Relaxed crystal structures

Li2Ni2TiO5 (C2/c), relaxed in r2SCAN+U:
{"group": "C2/c", "cell": {"a": 4.988, "b": 14.721, "c": 5.034, "beta": 108.61}, "sites": [["Li", "4e", 0, 0.0538, 0.25], ["Li", "4e", 0, 0.2491, 0.25], ["Ni", "4e", 0, 0.4514, 0.25], ["Ni", "4e", 0, 0.6518, 0.25], ["Ti", "4e", 0, 0.8533, 0.25], ["O", "4c", 0.25, 0.25, 0], ["O", "8f", 0.2396, 0.1483, 0.5162], ["O", "8f", 0.246, 0.0563, 0.9936]]}

BaTiO3 (R3m), relaxed in r2SCAN+U:
{"group": "R3m", "cell": {"a": 5.678, "c": 6.985}, "sites": [["Ba", "3a", 0, 0, 0], ["Ti", "3a", 0, 0, 0.5119], ["O", "9b", 0.1695, 0.339, 0.3188]]}

K2Ti2O5 (C2/m), relaxed in r2SCAN+U:
{"group": "C2/m", "cell": {"a": 11.389, "b": 3.788, "c": 6.619, "beta": 99.75}, "sites": [["K", "4i", 0.4035, 0, 0.6502], ["Ti", "4i", 0.1476, 0, 0.9062], ["O", "2a", 0, 0, 0], ["O", "4i", 0.126, 0, 0.6436], ["O", "4i", 0.3223, 0, 0.014]]}

K2Ti2O5 (C2/c), relaxed in r2SCAN+U:
{"group": "C2/c", "cell": {"a": 8.919, "b": 6.273, "c": 9.767, "beta": 107.91}, "sites": [["K", "8f", 0.8079, 0.6687, 0.1928], ["Ti", "8f", 0.9092, 0.1558, 0.06], ["O", "8f", 1.0093, 0.8765, 0.0961], ["O", "8f", 0.7918, 0.4277, -0.034], ["O", "4e", 0, 0.2666, 0.25]]}

Rb2Ti2O5 (C2/c), relaxed in r2SCAN+U:
{"group": "C2/c", "cell": {"a": 8.998, "b": 6.588, "c": 10.036, "beta": 108.83}, "sites": [["Rb", "8f", 0.8048, 0.6696, 0.1943], ["Ti", "8f", 0.9075, 0.1487, 0.0591], ["O", "8f", -0.0015, 0.8741, 0.0848], ["O", "8f", 0.7965, 0.4171, 0.9734], ["O", "4e", 0, 0.2371, 0.25]]}

Tl2Ti2O5 (C2/c), relaxed in r2SCAN+U:
{"group": "C2/c", "cell": {"a": 9.041, "b": 6.512, "c": 9.966, "beta": 109.03}, "sites": [["Tl", "8f", 0.8081, 0.6826, 0.1905], ["Ti", "8f", 0.9075, 0.156, 0.0574], ["O", "8f", -0.0129, 0.8646, 0.078], ["O", "8f", 0.7994, 0.4188, 0.9804], ["O", "4e", 0, 0.2305, 0.25]]}

TiWO4 (I41md), relaxed in r2SCAN+U:
{"group": "I4_1md", "cell": {"a": 6.577, "c": 6.143}, "sites": [["Ti", "4a", 0, 0, 0], ["W", "4a", 0, 0, 0.5048], ["O", "8b", 0, 0.301, 1.0162], ["O", "8b", 0, 0.3017, 0.4971]]}

K2Ti2O5 (Fddd), relaxed in r2SCAN+U:
{"group": "Fddd", "origin": 2, "cell": {"a": 7.878, "b": 7.988, "c": 18.728}, "sites": [["K", "16g", 0.125, 0.125, 0.4065], ["Ti", "16g", 0.125, 0.125, 0.024], ["O", "8a", 0.125, 0.125, 0.125], ["O", "32h", 0.0756, 0.3745, 0.5242]]}

Na2Ti2O5 (Fdd2), relaxed in r2SCAN+U:
{"group": "Fdd2", "cell": {"a": 15.681, "b": 7.007, "c": 10.449}, "sites": [["Na", "16b", 0.0671, 0.8496, 0.292], ["Ti", "16b", 0.1066, 0.0793, 1.051], ["O", "16b", 0.1311, 0.3193, 0.1232], ["O", "16b", 0.1741, 0.9132, 0.1169], ["O", "8a", 0, 0, 0.1055]]}

K2Ti2O5 (Fdd2), relaxed in r2SCAN+U:
{"group": "Fdd2", "cell": {"a": 17.409, "b": 8.238, "c": 9.417}, "sites": [["K", "16b", 0.0577, 0.8277, 0.305], ["Ti", "16b", 0.1032, 0.0259, 0.0066], ["O", "16b", 0.1312, 0.2387, 0.0618], ["O", "16b", 0.1578, 0.8891, 0.0987], ["O", "8a", 0, 0, 0.0526]]}

Cs2Ti2O5 (Fdd2), relaxed in r2SCAN+U:
{"group": "Fdd2", "cell": {"a": 18.821, "b": 8.758, "c": 9.562}, "sites": [["Cs", "16b", 0.04, 0.7992, 0.32], ["Ti", "16b", 0.0984, -0.012, -0.0029], ["O", "16b", 0.1361, 0.1788, 0.059], ["O", "16b", 0.137, 0.8485, 0.0942], ["O", "8a", 0, 0, 0.0291]]}

TiNbO4 (I41md), relaxed in r2SCAN+U:
{"group": "I4_1md", "cell": {"a": 6.679, "c": 6.141}, "sites": [["Ti", "4a", 0, 0, 0], ["Nb", "4a", 0, 0, 0.5125], ["O", "8b", 0, 0.2971, 0.9872], ["O", "8b", 0, 0.3018, 0.5098]]}

TiTaO4 (C2), relaxed in r2SCAN+U:
{"group": "C2", "cell": {"a": 12.758, "b": 3.849, "c": 6.754, "beta": 107.64}, "sites": [["Ti", "4c", 0.198, 0, 0.3059], ["Ta", "4c", 0.1023, 0.9971, 0.7212], ["O", "4c", 0.0539, 0.986, 0.3676], ["O", "4c", 0.1315, 0.4949, 0.6977], ["O", "4c", 0.1376, 0.9974, 0.0021], ["O", "4c", 0.2451, 0.4919, 0.3499]]}
